Relaxed surfaces of Ba3In2O6 (I4/mmm)

Miller indices refer to the conventional cell with roughly a = 4.2 Å, c = 21.8 Å. A slab's termination, or an adsorbate's site, needn't be the most stable one. Unless it was free, the lattice is the bulk crystal's, which may come from another functional.

A (101) slab (9 Ba, 6 In and 18 O atoms), relaxed in r2SCAN:
33
Lattice="4.2026 0 0 -2.1013 11.0288 0 0 0 27.4835" pbc="T T F"
O 0 2.279 7.853
In 2.101 2.738 8.127
O 2.101 4.633 8.879
Ba 2.101 7.162 9.088
O 0 8.985 9.214
Ba 2.101 10.993 9.478
O 2.101 1.588 9.897
Ba 0 3.959 10.469
O 0 6.44 11.013
In 0 8.518 11.289
O 2.101 8.896 11.328
O 0 1.32 11.928
In 2.101 1.72 12.049
O 2.101 3.762 12.52
Ba 2.101 6.348 13.038
O 0 8.472 13.436
Ba 2.101 10.228 13.742
O 2.101 0.955 14.048
Ba 0 3.08 14.446
O 0 5.665 14.964
In 0 7.707 15.435
O 2.101 8.107 15.556
O 0 0.531 16.155
In 2.101 0.91 16.194
O 2.101 2.987 16.47
Ba 2.101 5.469 17.015
O 0 7.839 17.587
Ba 2.101 9.464 18.006
O 2.101 0.443 18.269
Ba 0 2.265 18.396
O 0 4.795 18.604
In 0 6.69 19.357
O 2.101 7.149 19.631

A (100) slab (15 Ba, 10 In and 30 O atoms), relaxed in r2SCAN:
55
Lattice="4.2026 0 0 0 21.6535 0 0 0 24.2052" pbc="T T F"
Ba 0 0 7.838
O 2.101 8.774 7.844
O 2.101 12.88 7.844
O 2.101 1.874 7.866
O 2.101 19.779 7.866
In 0 8.337 7.999
In 0 13.316 7.999
Ba 0 3.878 8.113
Ba 0 17.776 8.113
O 0 6.326 8.362
O 0 15.328 8.362
Ba 2.101 10.827 9.848
O 0 1.687 9.945
O 0 19.966 9.945
In 2.101 2.078 9.98
O 2.101 4.167 10.041
O 0 9.046 9.988
O 0 12.607 9.988
O 2.101 17.486 10.041
In 2.101 19.576 9.98
Ba 2.101 6.782 10.079
Ba 2.101 14.871 10.079
Ba 0 0 12.103
O 2.101 1.775 12.103
Ba 0 3.924 12.103
O 0 6.514 12.103
In 0 8.628 12.103
O 2.101 9.027 12.103
O 2.101 12.627 12.103
In 0 13.025 12.103
O 0 15.139 12.103
Ba 0 17.73 12.103
O 2.101 19.878 12.103
Ba 2.101 6.782 14.126
Ba 2.101 14.871 14.126
In 2.101 2.078 14.225
O 2.101 4.167 14.165
O 0 9.046 14.218
O 0 12.607 14.218
O 2.101 17.486 14.165
In 2.101 19.576 14.225
O 0 1.687 14.26
O 0 19.966 14.26
Ba 2.101 10.827 14.357
O 0 6.326 15.843
O 0 15.328 15.843
Ba 0 3.878 16.092
Ba 0 17.776 16.092
In 0 8.337 16.206
In 0 13.316 16.206
O 2.101 1.874 16.339
O 2.101 19.779 16.339
Ba 0 0 16.368
O 2.101 8.774 16.361
O 2.101 12.88 16.361

A (110) slab (12 Ba, 8 In and 24 O atoms), relaxed in r2SCAN:
44
Lattice="5.9434 0 0 -2.9717 10.8268 0 0 0 27.6868" pbc="T T F"
O 4.616 2.007 8.152
O -1.645 8.819 8.152
Ba 0 0 9.067
Ba 0.053 4.004 9.44
Ba 2.919 6.823 9.44
In 3.16 2.288 9.465
In -0.188 8.539 9.465
O 2.884 4.324 9.735
O 0.087 6.503 9.735
O 1.43 1.733 10.486
O 1.542 9.094 10.486
O 4.456 1.792 11.089
O -1.485 9.035 11.089
Ba 2.972 0 12.3
O 0.057 4.255 12.338
O 2.915 6.572 12.338
In 0.068 2.177 12.351
Ba 3.008 4.005 12.393
Ba -0.036 6.822 12.393
In 2.904 8.65 12.351
O 1.624 1.812 13.66
O 1.347 9.015 13.66
O 4.596 1.812 14.026
O -1.624 9.015 14.026
In 3.04 2.177 15.336
Ba 0.036 4.005 15.294
O 3.029 4.255 15.349
O -0.057 6.572 15.349
Ba 2.936 6.822 15.294
In -0.068 8.65 15.336
Ba 0 0 15.387
O 1.485 1.792 16.598
O 1.487 9.035 16.598
O 4.402 1.733 17.201
O -1.43 9.094 17.201
O -0.087 4.324 17.951
O 3.059 6.503 17.951
In 0.188 2.288 18.222
Ba 3.025 4.004 18.246
Ba -0.053 6.823 18.246
In 2.783 8.539 18.222
Ba 2.972 0 18.62
O 1.645 2.007 19.535
O 1.327 8.819 19.535
